Relaxed surfaces of Ti3MgN (Pm-3m)

Miller indices refer to the conventional cell with roughly a = 4.2 Å. A slab's termination, or an adsorbate's site, needn't be the most stable one. Unless it was free, the lattice is the bulk crystal's, which may come from another functional.

A (100) slab (4 Mg, 4 N and 12 Ti atoms), relaxed in r2SCAN with the first 10 atoms held:
20
Lattice="4.1785 0 0 0 4.1785 0 0 0 29.3248" pbc="T T F"
Ti 2.089 0 11.529
Ti 0 2.089 11.529
N 2.089 2.089 11.529
Mg 0 0 13.618
Ti 2.089 2.089 13.618
Ti 2.089 0 15.707
Ti 0 2.089 15.707
N 2.089 2.089 15.707
Mg 0 0 17.796
Ti 2.089 2.089 17.796
N 2.089 2.089 7.205
Ti 2.089 0 7.405
Ti 0 2.089 7.405
Mg 0 0 9.425
Ti 2.089 2.089 9.422
N 2.089 2.089 19.808
Ti 2.089 0 19.983
Ti 0 2.089 19.983
Ti 2.089 2.089 21.831
Mg 0 0 22.077

A (111) slab (12 Mg, 12 N and 36 Ti atoms), relaxed in r2SCAN:
60
Lattice="5.9093 0 0 0 10.2352 0 0 0 29.1748" pbc="T T F"
N 0 10.225 7.868
Mg 0 3.42 8.397
Mg 2.955 8.52 8.415
Ti 1.535 0.901 8.537
Ti 4.374 0.901 8.537
Ti 0 8.444 8.54
Ti 2.955 3.362 8.594
Ti 1.411 5.992 8.595
Ti 4.498 5.992 8.595
N 2.955 1.73 9.796
N 0 6.804 9.827
Mg 0 0.002 10.934
Mg 2.955 5.119 10.946
Ti 2.955 10.228 10.927
Ti 1.459 2.571 10.958
Ti 4.45 2.571 10.958
Ti 0 5.085 10.978
Ti 1.496 7.686 10.951
Ti 4.414 7.686 10.951
N 0 3.401 12.207
N 2.955 8.542 12.182
Ti 0 1.692 13.378
Mg 2.955 1.704 13.374
Ti 1.485 4.267 13.38
Ti 4.424 4.267 13.38
Mg 0 6.824 13.383
Ti 2.955 6.821 13.368
Ti 1.47 9.388 13.366
Ti 4.439 9.388 13.366
N 2.955 5.126 14.588
N 0 10.227 14.587
Ti 1.47 0.851 15.794
Ti 4.44 0.851 15.794
Mg 0 3.413 15.8
Ti 2.955 3.425 15.796
Ti 1.484 5.965 15.809
Ti 4.425 5.965 15.809
Ti 0 8.531 15.807
Mg 2.955 8.529 15.791
N 2.955 1.717 16.967
N 0 6.81 16.993
Ti 2.955 0.033 18.196
Ti 1.496 2.547 18.217
Ti 4.414 2.547 18.217
Ti 0 5.124 18.248
Mg 2.955 5.116 18.241
Ti 1.459 7.667 18.224
Ti 4.45 7.667 18.224
Mg 0 10.234 18.229
N 2.955 8.549 19.348
N 0 3.388 19.378
Ti 0 1.755 20.581
Ti 1.419 4.217 20.638
Ti 4.49 4.217 20.638
Ti 2.955 6.909 20.635
Ti 1.544 9.361 20.58
Ti 4.366 9.361 20.58
Mg 2.955 1.698 20.778
Mg 0 6.832 20.76
N 2.955 5.128 21.307

A (310) slab (8 Mg, 8 N and 24 Ti atoms), relaxed in r2SCAN with the first 20 atoms held:
40
Lattice="4.1785 0 0 0 13.2136 0 0 0 25.9315" pbc="T T F"
Mg 0 1.321 10.653
Ti 0 7.928 10.653
N 2.089 7.928 10.653
Ti 2.089 5.946 11.314
Ti 2.089 12.553 11.314
Ti 0 3.964 11.975
N 2.089 3.964 11.975
Mg 0 10.571 11.975
Ti 2.089 1.982 12.635
Ti 2.089 8.589 12.635
Ti 0 0 13.296
N 2.089 0 13.296
Mg 0 6.607 13.296
Ti 2.089 4.625 13.957
Ti 2.089 11.232 13.957
Mg 0 2.643 14.617
Ti 0 9.25 14.617
N 2.089 9.25 14.617
Ti 2.089 0.661 15.278
Ti 2.089 7.267 15.278
Ti 2.089 11.413 7.503
Mg 0 9.232 7.936
Ti 2.089 0.5 8.542
Ti 2.089 7.248 8.81
Mg 0 5.193 9.25
Ti 0 11.875 9.299
N 2.089 11.884 9.421
Ti 2.089 9.879 9.91
Ti 2.089 3.264 10.119
Ti 0 5.229 15.894
Mg 0 11.924 15.907
N 2.089 5.291 15.99
Ti 2.089 3.283 16.523
Ti 2.089 9.905 16.632
Ti 0 1.357 17.134
Mg 0 7.965 17.32
N 2.089 1.469 17.398
Ti 2.089 12.716 17.782
Ti 0 10.761 18.511
N 2.089 10.834 18.497

A (211) slab (6 Mg, 6 N and 18 Ti atoms), relaxed in r2SCAN with the first 13 atoms held:
30
Lattice="5.9093 0 0 0 7.2374 0 0 0 24.9352" pbc="T T F"
Mg 0 2.412 10.762
Ti 2.955 2.412 10.762
N 0 6.031 10.762
Ti 1.477 4.825 11.615
Ti 4.432 4.825 11.615
Ti 0 0 12.468
Mg 2.955 0 12.468
N 2.955 3.619 12.468
Ti 1.477 2.412 13.321
Ti 4.432 2.412 13.321
N 0 1.206 14.173
Mg 0 4.825 14.173
Ti 2.955 4.825 14.173
Mg 0 7.115 7.286
Ti 2.955 0.135 7.481
Ti 1.503 2.297 8.18
Ti 4.406 2.297 8.18
Mg 2.955 4.81 8.887
N 2.955 1.212 9.151
Ti 0 4.75 9.154
Ti 1.475 7.182 9.878
Ti 4.434 7.182 9.878
Ti 1.483 -0.001 15.02
Ti 4.427 -0.001 15.02
Ti 0 2.331 15.878
Mg 2.955 2.434 16.014
N 2.955 6.163 15.964
Ti 1.509 4.91 16.631
Ti 4.4 4.91 16.631
N 0 3.823 17.069
